Relaxed structures from a DFT study of the bcc W(110) / about 10 Å of melt-quenched Ta2N / bcc W(110) junction

They can include metastable forms and reference structures, such as a clean host or a free molecule. Learned potentials proposed many of the starting structures, and made any amorphous part.

One of the parted halves (N17Ta32W60), relaxed in r2SCAN with the first 24 atoms held:
109
Lattice="8.9633 0 0 -4.4816 9.507 0 0 0 44" pbc="T T F"
W 1.34 0.544 34.859
W 5.822 0.544 34.859
W -0.901 2.128 34.859
W 3.581 2.128 34.859
W 1.34 3.713 34.859
W 5.822 3.713 34.859
W -0.901 5.297 34.859
W 3.581 5.297 34.859
W -3.141 6.882 34.859
W 1.34 6.882 34.859
W -0.901 8.466 34.859
W 3.581 8.466 34.859
W 3.581 0.544 37.1
W 8.063 0.544 37.1
W 1.34 2.128 37.1
W 5.822 2.128 37.1
W -0.901 3.713 37.1
W 3.581 3.713 37.1
W 1.34 5.297 37.1
W 5.822 5.297 37.1
W -0.901 6.882 37.1
W 3.581 6.882 37.1
W -3.141 8.466 37.1
W 1.34 8.466 37.1
Ta -0.471 3.061 19.05
N -1.457 7.271 19.298
N 6.839 3.906 19.842
Ta 0.176 8.257 19.793
Ta 6.247 1.814 19.895
N 2.073 7.596 20.147
Ta 3.41 1.248 20.376
Ta -2.604 8.402 20.486
Ta 4.845 4.088 20.604
Ta -1.605 5.803 20.763
Ta 0.111 1.173 20.899
Ta 1.388 3.6 20.937
Ta 3.729 6.674 20.949
N 4.395 8.615 21.03
N 5.084 0.363 21.218
Ta 1.089 6.352 21.537
N 3.351 2.901 21.57
Ta 2.435 9.107 21.729
N -0.142 4.713 21.863
Ta 7.427 3.18 21.993
N -2.287 7.245 22.234
Ta 4.931 1.903 22.748
Ta -0.549 8.375 22.706
Ta 2.044 1.517 23.011
Ta 5.524 5.454 23.017
Ta 3.04 4.218 23.147
Ta -3.719 8.486 23.15
Ta 2.633 6.941 23.617
N 3.091 8.957 23.79
Ta 8.256 1.422 23.922
Ta -0.336 5.272 23.859
N 4.677 0.422 24.245
N 4.804 3.762 24.183
N 1.821 5.212 24.614
N -0.749 7.033 24.631
N 0.945 2.158 24.667
Ta 6.613 3.627 25.25
Ta 4.052 2.199 25.437
Ta 6.272 0.534 25.641
Ta -2.69 6.775 25.737
Ta -0.736 8.742 25.735
Ta 3.87 5.186 25.764
Ta 3.781 8.25 25.777
Ta 1.422 0.577 25.891
Ta 1.432 3.638 25.903
Ta 1.113 6.716 25.967
N 7.299 2.155 26.701
N 5.007 3.659 26.795
N 2.63 2.146 26.886
W 8.08 0.583 28.016
W -0.821 3.69 27.989
W 5.892 5.216 28.034
W 3.614 0.615 28.108
W 5.794 2.165 28.134
W 3.642 6.832 28.115
W -3.095 8.429 28.121
W 1.387 8.499 28.098
W 3.491 3.67 28.212
W 1.354 5.304 28.217
W -0.87 6.931 28.168
W 1.26 2.118 28.358
W 5.836 0.541 30.349
W 5.824 3.72 30.343
W 1.341 0.508 30.405
W -0.934 2.134 30.356
W 3.579 2.114 30.413
W 1.322 3.731 30.44
W -0.904 5.291 30.362
W 3.606 5.304 30.38
W -3.127 6.876 30.359
W 1.363 6.897 30.382
W -0.877 8.461 30.373
W 3.597 8.463 30.36
W 3.584 0.536 32.62
W 8.062 0.542 32.603
W 1.331 2.124 32.627
W 5.824 2.128 32.608
W -0.912 3.716 32.605
W 3.589 3.718 32.615
W 1.343 5.311 32.621
W 5.824 5.3 32.614
W -0.898 6.879 32.606
W 3.585 6.889 32.609
W -3.136 8.457 32.616
W 1.344 8.471 32.611
